Relaxed structures from a DFT study of these cases:
- the reaction aniline → NHPh* + H* (by N-H scission) on bare Mo(110)
- aniline adsorbed on bare Mo(110)
- the reaction aniline → C6H6N* + H* (by C-H scission) on bare Mo(110)

They can include metastable forms and reference structures, such as a clean host or a free molecule. Learned potentials proposed many of the starting structures, and made any amorphous part.

A slab (C6H7Mo64N), relaxed in r2SCAN+rVV10 with the first 32 atoms held:
78
Lattice="10.8912 0 0 -3.6304 10.2683 0 0 0 27.5" pbc="T T F"
Mo 0.908 1.284 6
Mo 3.63 1.284 6
Mo 6.353 1.284 6
Mo 9.076 1.284 6
Mo 0 3.851 6
Mo 2.723 3.851 6
Mo 5.446 3.851 6
Mo 8.168 3.851 6
Mo -0.908 6.418 6
Mo 1.815 6.418 6
Mo 4.538 6.418 6
Mo 7.261 6.418 6
Mo -1.815 8.985 6
Mo 0.908 8.985 6
Mo 3.63 8.985 6
Mo 6.353 8.985 6
Mo 0 0 8.223
Mo 2.723 0 8.223
Mo 5.446 0 8.223
Mo 8.168 0 8.223
Mo -0.908 2.567 8.223
Mo 1.815 2.567 8.223
Mo 4.538 2.567 8.223
Mo 7.261 2.567 8.223
Mo -1.815 5.134 8.223
Mo 0.908 5.134 8.223
Mo 3.63 5.134 8.223
Mo 6.353 5.134 8.223
Mo -2.723 7.701 8.223
Mo 0 7.701 8.223
Mo 2.723 7.701 8.223
Mo 5.446 7.701 8.223
Mo 3.632 1.283 10.443
Mo 9.053 1.284 10.447
Mo 0 3.865 10.434
Mo -0.891 6.423 10.442
Mo 1.821 6.428 10.442
Mo 4.533 6.418 10.448
Mo -1.819 8.989 10.443
Mo 6.353 8.987 10.444
Mo 0.901 1.291 10.453
Mo 6.342 1.282 10.454
Mo 5.455 3.84 10.456
Mo 8.173 3.834 10.452
Mo 2.713 3.861 10.462
Mo 7.272 6.41 10.454
Mo 0.902 8.987 10.468
Mo 3.629 8.983 10.465
Mo 2.71 0.011 12.591
Mo 5.438 0.004 12.596
Mo 1.863 2.52 12.603
Mo -0.887 2.565 12.631
Mo 4.528 2.567 12.587
Mo 3.635 5.136 12.586
Mo 6.314 5.162 12.563
Mo -0.012 7.719 12.578
Mo 2.726 7.693 12.584
Mo 5.435 7.703 12.601
Mo 8.143 7.727 12.573
Mo 7.259 10.247 12.578
Mo 4.532 10.251 12.559
Mo 7.257 2.599 12.693
Mo 0.873 5.134 12.687
Mo 9.046 5.181 12.695
C 0.576 3.271 14.586
C -0.714 2.625 14.825
C 9.021 3.458 14.772
H 1.449 2.654 14.866
N 7.734 2.842 14.928
C 0.722 4.696 14.861
C 9.107 4.902 14.88
C -0.46 5.493 14.87
H -0.386 6.515 15.231
H 10.129 1.646 15.288
H 1.622 5.065 15.337
H 7.783 1.942 15.395
H 7.056 3.437 15.393
H 8.309 5.431 15.39

A slab (C6H7Mo64N), relaxed in r2SCAN+rVV10 with the first 32 atoms held:
78
Lattice="10.8912 0 0 -3.6304 10.2683 0 0 0 27.5" pbc="T T F"
Mo 0.908 1.284 6
Mo 3.63 1.284 6
Mo 6.353 1.284 6
Mo 9.076 1.284 6
Mo 0 3.851 6
Mo 2.723 3.851 6
Mo 5.446 3.851 6
Mo 8.168 3.851 6
Mo -0.908 6.418 6
Mo 1.815 6.418 6
Mo 4.538 6.418 6
Mo 7.261 6.418 6
Mo -1.815 8.985 6
Mo 0.908 8.985 6
Mo 3.63 8.985 6
Mo 6.353 8.985 6
Mo 0 0 8.223
Mo 2.723 0 8.223
Mo 5.446 0 8.223
Mo 8.168 0 8.223
Mo -0.908 2.567 8.223
Mo 1.815 2.567 8.223
Mo 4.538 2.567 8.223
Mo 7.261 2.567 8.223
Mo -1.815 5.134 8.223
Mo 0.908 5.134 8.223
Mo 3.63 5.134 8.223
Mo 6.353 5.134 8.223
Mo -2.723 7.701 8.223
Mo 0 7.701 8.223
Mo 2.723 7.701 8.223
Mo 5.446 7.701 8.223
Mo 3.632 1.282 10.445
Mo 6.353 1.281 10.449
Mo -0.002 3.837 10.44
Mo 2.705 3.846 10.444
Mo 8.17 3.851 10.449
Mo 4.536 6.435 10.443
Mo 7.263 6.416 10.445
Mo -1.809 8.98 10.448
Mo 3.642 8.991 10.44
Mo 0.911 1.281 10.461
Mo 9.078 1.282 10.466
Mo 5.434 3.859 10.46
Mo -0.896 6.407 10.454
Mo 1.811 6.421 10.457
Mo 0.921 8.977 10.454
Mo 6.357 8.982 10.461
Mo 2.72 0.018 12.571
Mo 5.454 0.018 12.573
Mo 8.17 0.008 12.579
Mo 4.573 2.538 12.576
Mo 1.835 2.559 12.591
Mo 7.269 2.561 12.606
Mo 9.976 2.562 12.579
Mo 6.392 5.11 12.577
Mo 9.062 5.12 12.573
Mo 5.459 7.684 12.59
Mo 8.151 7.697 12.571
Mo -3.622 10.262 12.603
Mo 0.913 5.125 12.663
Mo 3.664 5.11 12.707
Mo -0.053 7.738 12.659
Mo 2.732 7.698 12.663
C 2.196 4.623 14.767
C 3.633 6.657 14.767
C 1.183 6.864 14.793
C 3.519 5.213 14.875
C 1.011 5.441 14.871
C 2.468 7.501 14.871
N 0.032 7.678 14.925
H 2.103 3.589 15.098
H 4.577 7.09 15.098
H 0.125 5.039 15.35
H -0.769 7.215 15.336
H 2.551 8.471 15.349
H 0.202 8.588 15.337
H 4.306 4.656 15.368

A slab (C6H7Mo64N), relaxed in r2SCAN+rVV10 with the first 32 atoms held:
78
Lattice="10.8912 0 0 -3.6304 10.2683 0 0 0 27.5" pbc="T T F"
Mo 0.908 1.284 6
Mo 3.63 1.284 6
Mo 6.353 1.284 6
Mo 9.076 1.284 6
Mo 0 3.851 6
Mo 2.723 3.851 6
Mo 5.446 3.851 6
Mo 8.168 3.851 6
Mo -0.908 6.418 6
Mo 1.815 6.418 6
Mo 4.538 6.418 6
Mo 7.261 6.418 6
Mo -1.815 8.985 6
Mo 0.908 8.985 6
Mo 3.63 8.985 6
Mo 6.353 8.985 6
Mo 0 0 8.223
Mo 2.723 0 8.223
Mo 5.446 0 8.223
Mo 8.168 0 8.223
Mo -0.908 2.567 8.223
Mo 1.815 2.567 8.223
Mo 4.538 2.567 8.223
Mo 7.261 2.567 8.223
Mo -1.815 5.134 8.223
Mo 0.908 5.134 8.223
Mo 3.63 5.134 8.223
Mo 6.353 5.134 8.223
Mo -2.723 7.701 8.223
Mo 0 7.701 8.223
Mo 2.723 7.701 8.223
Mo 5.446 7.701 8.223
Mo 0.891 1.278 10.442
Mo 6.358 1.283 10.448
Mo 9.071 1.273 10.442
Mo 0 3.836 10.434
Mo 1.838 6.416 10.447
Mo 7.259 6.417 10.443
Mo -1.812 8.981 10.443
Mo 0.908 8.983 10.444
Mo 3.619 1.291 10.454
Mo 8.178 3.841 10.462
Mo 2.718 3.866 10.452
Mo 5.436 3.861 10.456
Mo -0.901 6.41 10.453
Mo 4.549 6.418 10.454
Mo 3.632 8.986 10.465
Mo 6.359 8.982 10.468
Mo 8.165 0.008 12.584
Mo 4.578 2.539 12.563
Mo 7.256 2.565 12.586
Mo 0.887 5.136 12.632
Mo 6.363 5.135 12.587
Mo 9.028 5.181 12.602
Mo -2.711 7.69 12.59
Mo 0.002 7.722 12.578
Mo 2.729 7.718 12.559
Mo 5.454 7.696 12.596
Mo -0.882 10.242 12.573
Mo -3.618 10.25 12.578
Mo 1.825 10.266 12.602
Mo 1.845 2.52 12.696
Mo -0.871 2.567 12.687
Mo 3.634 5.101 12.694
C -0.579 4.424 14.585
C 1.869 4.242 14.772
C 0.71 5.073 14.824
C 0.462 2.204 14.872
C 1.785 2.798 14.881
C -0.721 2.999 14.863
N 3.155 4.86 14.93
H -1.453 5.04 14.865
H 0.39 1.183 15.234
H 9.271 2.628 15.34
H 0.756 6.05 15.292
H 2.586 2.27 15.389
H 3.833 4.266 15.395
H 3.104 5.76 15.396

A slab (C6H7Mo64N), relaxed in r2SCAN+rVV10 with the first 32 atoms held:
78
Lattice="10.8912 0 0 -3.6304 10.2683 0 0 0 27.5" pbc="T T F"
Mo 0.908 1.284 6
Mo 3.63 1.284 6
Mo 6.353 1.284 6
Mo 9.076 1.284 6
Mo 0 3.851 6
Mo 2.723 3.851 6
Mo 5.446 3.851 6
Mo 8.168 3.851 6
Mo -0.908 6.418 6
Mo 1.815 6.418 6
Mo 4.538 6.418 6
Mo 7.261 6.418 6
Mo -1.815 8.985 6
Mo 0.908 8.985 6
Mo 3.63 8.985 6
Mo 6.353 8.985 6
Mo 0 0 8.223
Mo 2.723 0 8.223
Mo 5.446 0 8.223
Mo 8.168 0 8.223
Mo -0.908 2.567 8.223
Mo 1.815 2.567 8.223
Mo 4.538 2.567 8.223
Mo 7.261 2.567 8.223
Mo -1.815 5.134 8.223
Mo 0.908 5.134 8.223
Mo 3.63 5.134 8.223
Mo 6.353 5.134 8.223
Mo -2.723 7.701 8.223
Mo 0 7.701 8.223
Mo 2.723 7.701 8.223
Mo 5.446 7.701 8.223
Mo 0.915 1.29 10.439
Mo 6.351 1.287 10.444
Mo 8.171 3.848 10.445
Mo 0.001 3.85 10.449
Mo 1.816 6.416 10.448
Mo 4.53 6.408 10.437
Mo 0.911 8.982 10.445
Mo 3.635 1.279 10.465
Mo 9.087 1.279 10.46
Mo 2.724 3.848 10.465
Mo 5.455 3.849 10.464
Mo -0.922 6.424 10.456
Mo 7.246 6.417 10.452
Mo -1.817 8.998 10.45
Mo 3.64 8.981 10.455
Mo 6.356 8.977 10.453
Mo 8.121 0.046 12.597
Mo -0.906 2.585 12.578
Mo 1.814 2.572 12.579
Mo 4.549 2.56 12.601
Mo 7.264 2.558 12.594
Mo -1.798 5.11 12.576
Mo 0.919 5.132 12.597
Mo 3.619 5.119 12.564
Mo 6.371 5.124 12.586
Mo 0.031 7.688 12.574
Mo 2.713 7.704 12.578
Mo -0.891 10.262 12.582
Mo 1.831 10.263 12.593
Mo -2.667 7.683 12.713
Mo 5.469 7.704 12.664
Mo -3.623 10.258 12.679
C 5.684 9.479 14.6
C 6.609 7.207 14.875
C 7.962 7.753 14.903
C 5.49 8.071 14.93
C -2.77 9.186 14.875
H 4.838 10.129 14.887
C 7.001 10.064 14.86
H 6.484 6.187 15.233
H 3.472 8.234 15.2
H -1.813 9.584 15.205
H -0.188 0.771 15.328
H 4.072 6.672 15.394
H -2.152 7.158 15.369
N 4.273 7.663 15.465

A slab (C6H7Mo64N), relaxed in r2SCAN+rVV10 with the first 32 atoms held:
78
Lattice="10.8912 0 0 -3.6304 10.2683 0 0 0 27.5" pbc="T T F"
Mo 0.908 1.284 6
Mo 3.63 1.284 6
Mo 6.353 1.284 6
Mo 9.076 1.284 6
Mo 0 3.851 6
Mo 2.723 3.851 6
Mo 5.446 3.851 6
Mo 8.168 3.851 6
Mo -0.908 6.418 6
Mo 1.815 6.418 6
Mo 4.538 6.418 6
Mo 7.261 6.418 6
Mo -1.815 8.985 6
Mo 0.908 8.985 6
Mo 3.63 8.985 6
Mo 6.353 8.985 6
Mo 0 0 8.223
Mo 2.723 0 8.223
Mo 5.446 0 8.223
Mo 8.168 0 8.223
Mo -0.908 2.567 8.223
Mo 1.815 2.567 8.223
Mo 4.538 2.567 8.223
Mo 7.261 2.567 8.223
Mo -1.815 5.134 8.223
Mo 0.908 5.134 8.223
Mo 3.63 5.134 8.223
Mo 6.353 5.134 8.223
Mo -2.723 7.701 8.223
Mo 0 7.701 8.223
Mo 2.723 7.701 8.223
Mo 5.446 7.701 8.223
Mo 6.361 1.262 10.445
Mo 5.436 3.828 10.428
Mo 2.709 3.854 10.44
Mo -0.902 6.44 10.421
Mo 1.82 6.413 10.44
Mo -1.814 9.011 10.444
Mo 0.896 1.288 10.458
Mo 3.626 1.282 10.464
Mo 9.078 1.285 10.455
Mo -0.024 3.862 10.465
Mo 8.144 3.852 10.461
Mo 4.558 6.403 10.46
Mo 7.266 6.426 10.475
Mo 0.916 8.99 10.459
Mo 3.653 8.971 10.46
Mo 6.352 8.988 10.457
Mo 4.489 2.537 12.539
Mo 0.049 7.719 12.55
Mo -0.001 0.021 12.591
Mo 2.714 0.002 12.589
Mo 8.179 0.006 12.591
Mo 7.261 2.541 12.597
Mo -0.892 2.578 12.624
Mo 1.793 2.583 12.595
Mo 3.6 5.111 12.58
Mo 0.923 5.157 12.588
Mo -2.697 7.744 12.564
Mo 2.74 7.685 12.587
Mo 1.83 10.266 12.59
Mo 6.27 5.057 12.685
Mo -1.754 5.188 12.711
Mo 5.415 7.719 12.721
C 7.08 3.788 14.614
C 8.164 6.412 14.604
C 8.545 3.974 14.728
C 6.717 6.205 14.761
C 6.204 4.908 14.932
C -1.844 5.296 14.912
N 5.868 7.346 14.937
H -2.351 7.392 14.933
H 6.692 2.819 14.954
H 9.13 3.147 15.134
H 5.227 4.737 15.366
H -0.895 5.474 15.399
H 5.009 7.12 15.427
H 6.329 8.136 15.376

A slab (C6H7Mo64N), relaxed in r2SCAN+rVV10 with the first 32 atoms held:
78
Lattice="10.8912 0 0 -3.6304 10.2683 0 0 0 27.5" pbc="T T F"
Mo 0.908 1.284 6
Mo 3.63 1.284 6
Mo 6.353 1.284 6
Mo 9.076 1.284 6
Mo 0 3.851 6
Mo 2.723 3.851 6
Mo 5.446 3.851 6
Mo 8.168 3.851 6
Mo -0.908 6.418 6
Mo 1.815 6.418 6
Mo 4.538 6.418 6
Mo 7.261 6.418 6
Mo -1.815 8.985 6
Mo 0.908 8.985 6
Mo 3.63 8.985 6
Mo 6.353 8.985 6
Mo 0 0 8.223
Mo 2.723 0 8.223
Mo 5.446 0 8.223
Mo 8.168 0 8.223
Mo -0.908 2.567 8.223
Mo 1.815 2.567 8.223
Mo 4.538 2.567 8.223
Mo 7.261 2.567 8.223
Mo -1.815 5.134 8.223
Mo 0.908 5.134 8.223
Mo 3.63 5.134 8.223
Mo 6.353 5.134 8.223
Mo -2.723 7.701 8.223
Mo 0 7.701 8.223
Mo 2.723 7.701 8.223
Mo 5.446 7.701 8.223
Mo 6.355 1.28 10.429
Mo 2.72 3.847 10.443
Mo 8.16 3.857 10.449
Mo -0.912 6.418 10.429
Mo 0.916 8.978 10.449
Mo 6.355 8.987 10.442
Mo 0.909 1.285 10.467
Mo 3.635 1.282 10.458
Mo 9.072 1.284 10.46
Mo -0.002 3.854 10.458
Mo 5.44 3.855 10.451
Mo 1.821 6.413 10.451
Mo 4.531 6.407 10.453
Mo 7.251 6.428 10.457
Mo -1.813 8.981 10.46
Mo 3.644 8.979 10.457
Mo 4.55 2.52 12.544
Mo 0.86 5.13 12.544
Mo 0.011 0.013 12.589
Mo 2.714 0.01 12.599
Mo 5.449 0.005 12.581
Mo 8.166 0.05 12.559
Mo -0.896 2.564 12.6
Mo 1.811 2.561 12.59
Mo 7.26 2.561 12.58
Mo -1.811 5.139 12.581
Mo 6.365 5.117 12.646
Mo -2.675 7.715 12.559
Mo -0.005 7.698 12.58
Mo 2.703 7.706 12.647
Mo 3.636 5.142 12.69
Mo 5.458 7.719 12.702
C 5.12 5.104 14.763
C 5.964 6.303 14.752
C 3.105 6.527 14.762
C 3.954 7.724 14.752
C 5.37 7.595 14.922
C 3.713 5.251 15.002
H 6.983 6.189 15.11
H 2.097 6.641 15.15
H 3.506 8.646 15.11
H 5.564 4.191 15.15
H 5.929 8.387 15.401
H 3.378 3.336 15.563
H 2.021 4.293 15.56
N 3.025 4.276 15.71

A slab (C6H7Mo64N), relaxed in r2SCAN+rVV10 with the first 32 atoms held:
78
Lattice="10.8912 0 0 -3.6304 10.2683 0 0 0 27.5" pbc="T T F"
Mo 0.908 1.284 6
Mo 3.63 1.284 6
Mo 6.353 1.284 6
Mo 9.076 1.284 6
Mo 0 3.851 6
Mo 2.723 3.851 6
Mo 5.446 3.851 6
Mo 8.168 3.851 6
Mo -0.908 6.418 6
Mo 1.815 6.418 6
Mo 4.538 6.418 6
Mo 7.261 6.418 6
Mo -1.815 8.985 6
Mo 0.908 8.985 6
Mo 3.63 8.985 6
Mo 6.353 8.985 6
Mo 0 0 8.223
Mo 2.723 0 8.223
Mo 5.446 0 8.223
Mo 8.168 0 8.223
Mo -0.908 2.567 8.223
Mo 1.815 2.567 8.223
Mo 4.538 2.567 8.223
Mo 7.261 2.567 8.223
Mo -1.815 5.134 8.223
Mo 0.908 5.134 8.223
Mo 3.63 5.134 8.223
Mo 6.353 5.134 8.223
Mo -2.723 7.701 8.223
Mo 0 7.701 8.223
Mo 2.723 7.701 8.223
Mo 5.446 7.701 8.223
Mo 3.624 1.282 10.44
Mo -0.002 3.834 10.431
Mo 2.703 3.848 10.446
Mo -0.903 6.406 10.446
Mo 4.535 6.437 10.445
Mo 7.261 6.422 10.443
Mo 0.923 8.982 10.449
Mo 3.644 8.993 10.436
Mo 0.914 1.28 10.458
Mo 6.355 1.285 10.457
Mo 9.082 1.278 10.46
Mo 8.168 3.849 10.458
Mo 5.429 3.863 10.466
Mo 1.804 6.428 10.459
Mo -1.803 8.973 10.463
Mo 6.363 8.977 10.462
Mo 0.01 0.002 12.598
Mo 2.725 0.034 12.571
Mo 5.461 0.017 12.565
Mo 8.171 0 12.574
Mo 7.283 2.545 12.613
Mo 1.839 2.569 12.592
Mo 4.549 2.56 12.598
Mo 9.981 2.559 12.571
Mo 0.894 5.135 12.642
Mo 6.355 5.123 12.593
Mo 9.064 5.109 12.558
Mo 5.461 7.678 12.586
Mo 8.146 7.699 12.589
Mo 3.62 5.145 12.713
Mo -0.055 7.746 12.72
Mo 2.72 7.697 12.662
H 6.006 3.448 13.721
C 2.104 4.669 14.799
C 0.933 5.5 14.842
C 3.563 6.674 14.837
C 1.089 6.94 14.8
N -0.05 7.706 14.827
C 3.429 5.238 14.9
C 2.411 7.531 14.881
H 1.994 3.634 15.12
H 4.515 7.092 15.159
H 0.135 8.636 15.195
H 0.019 5.119 15.283
H 2.506 8.523 15.309
H 4.222 4.654 15.354

A slab (C6H7Mo64N), relaxed in r2SCAN+rVV10 with the first 32 atoms held:
78
Lattice="10.8912 0 0 -3.6304 10.2683 0 0 0 27.5" pbc="T T F"
Mo 0.908 1.284 6
Mo 3.63 1.284 6
Mo 6.353 1.284 6
Mo 9.076 1.284 6
Mo 0 3.851 6
Mo 2.723 3.851 6
Mo 5.446 3.851 6
Mo 8.168 3.851 6
Mo -0.908 6.418 6
Mo 1.815 6.418 6
Mo 4.538 6.418 6
Mo 7.261 6.418 6
Mo -1.815 8.985 6
Mo 0.908 8.985 6
Mo 3.63 8.985 6
Mo 6.353 8.985 6
Mo 0 0 8.223
Mo 2.723 0 8.223
Mo 5.446 0 8.223
Mo 8.168 0 8.223
Mo -0.908 2.567 8.223
Mo 1.815 2.567 8.223
Mo 4.538 2.567 8.223
Mo 7.261 2.567 8.223
Mo -1.815 5.134 8.223
Mo 0.908 5.134 8.223
Mo 3.63 5.134 8.223
Mo 6.353 5.134 8.223
Mo -2.723 7.701 8.223
Mo 0 7.701 8.223
Mo 2.723 7.701 8.223
Mo 5.446 7.701 8.223
Mo 0.894 1.277 10.444
Mo 6.355 1.284 10.449
Mo 9.068 1.266 10.436
Mo -0.018 3.841 10.436
Mo 2.73 3.858 10.446
Mo 1.845 6.42 10.438
Mo -1.812 8.98 10.448
Mo 0.914 8.986 10.439
Mo 3.62 1.288 10.454
Mo 8.178 3.838 10.465
Mo 5.438 3.86 10.458
Mo -0.904 6.408 10.465
Mo 4.547 6.416 10.456
Mo 7.262 6.419 10.452
Mo 3.631 8.988 10.465
Mo 6.355 8.986 10.458
Mo 8.166 0.012 12.576
Mo 4.57 2.553 12.569
Mo 7.265 2.576 12.581
Mo 0.93 5.086 12.553
Mo 6.356 5.142 12.598
Mo 0.027 7.713 12.593
Mo 2.721 7.72 12.553
Mo 5.458 7.692 12.596
Mo 8.151 7.71 12.606
Mo -0.892 10.246 12.57
Mo -3.615 10.252 12.574
Mo 1.827 10.264 12.595
Mo 1.86 2.505 12.709
Mo -0.859 2.582 12.656
Mo 3.631 5.102 12.713
Mo 8.993 5.185 12.756
H -1.458 6.879 13.74
C -0.664 4.398 14.314
C 0.586 5.096 14.698
C -0.774 3.023 14.811
C 1.777 4.309 14.774
C 1.713 2.871 14.919
C 0.413 2.26 14.971
N 3.047 4.958 14.952
H 0.554 6.086 15.146
H 9.184 2.65 15.219
H 0.354 1.253 15.373
H 2.549 2.357 15.382
H 2.955 5.883 15.36
H 3.711 4.409 15.487
